Relaxed surfaces of HfSnS3 (Pnma)

Miller indices refer to the conventional cell with roughly a = 9.1 Å, b = 3.7 Å, c = 13.8 Å. A slab's termination, or an adsorbate's site, needn't be the most stable one. Unless it was free, the lattice is the bulk crystal's, which may come from another functional.

A (103) slab (12 Hf, 36 S and 12 Sn atoms), relaxed in r2SCAN+rVV10:
60
Lattice="3.694 0 0 0 30.9831 0 0 0 31.3033" pbc="T T F"
Sn 0.924 28.579 7.434
S 2.771 30.372 7.472
S 0.924 28.513 10.005
Hf 2.771 30.285 10.012
S 0.924 1.062 10.119
S 0.924 12.954 10.132
S 2.771 16.179 10.165
S 0.924 19.332 10.183
Hf 2.771 14.024 11.489
Hf 0.924 17.27 11.558
Sn 2.771 20.396 11.702
Sn 0.924 5.456 11.805
S 2.771 7.317 11.841
Sn 0.924 10.865 11.79
S 2.771 30.295 12.562
Hf 0.924 1.08 12.677
S 2.771 2.817 12.805
S 0.924 15.072 12.949
S 2.771 12.055 13.134
S 2.771 18.187 13.072
S 0.924 27.286 13.883
S 2.771 24.141 14.184
Hf 2.771 7.288 14.335
S 0.924 5.531 14.405
S 0.924 9.06 14.396
S 0.924 21.06 14.445
S 0.924 0.806 15.19
Sn 2.771 28.518 15.225
Hf 0.924 25.327 15.456
Sn 2.771 2.581 15.57
Sn 0.924 13.924 15.734
Hf 2.771 22.16 15.847
S 2.771 15.698 16.113
Sn 0.924 18.97 16.078
S 2.771 7.445 16.907
S 2.771 10.973 16.898
S 2.771 26.428 16.858
Hf 0.924 9.217 16.968
S 0.924 23.347 17.119
S 2.771 20.202 17.421
S 0.924 4.45 18.169
S 0.924 29.301 18.232
S 2.771 1.433 18.354
S 0.924 13.688 18.498
Hf 2.771 15.425 18.626
S 0.924 17.192 18.742
Sn 2.771 5.64 19.513
S 0.924 9.188 19.462
Sn 2.771 11.049 19.499
Sn 0.924 27.092 19.601
Hf 2.771 30.218 19.745
Hf 0.924 2.481 19.814
S 0.924 0.326 21.138
S 2.771 28.156 21.121
S 2.771 3.551 21.171
S 2.771 15.443 21.184
Hf 0.924 17.203 21.291
S 2.771 18.975 21.299
S 0.924 17.116 23.831
Sn 2.771 18.909 23.869
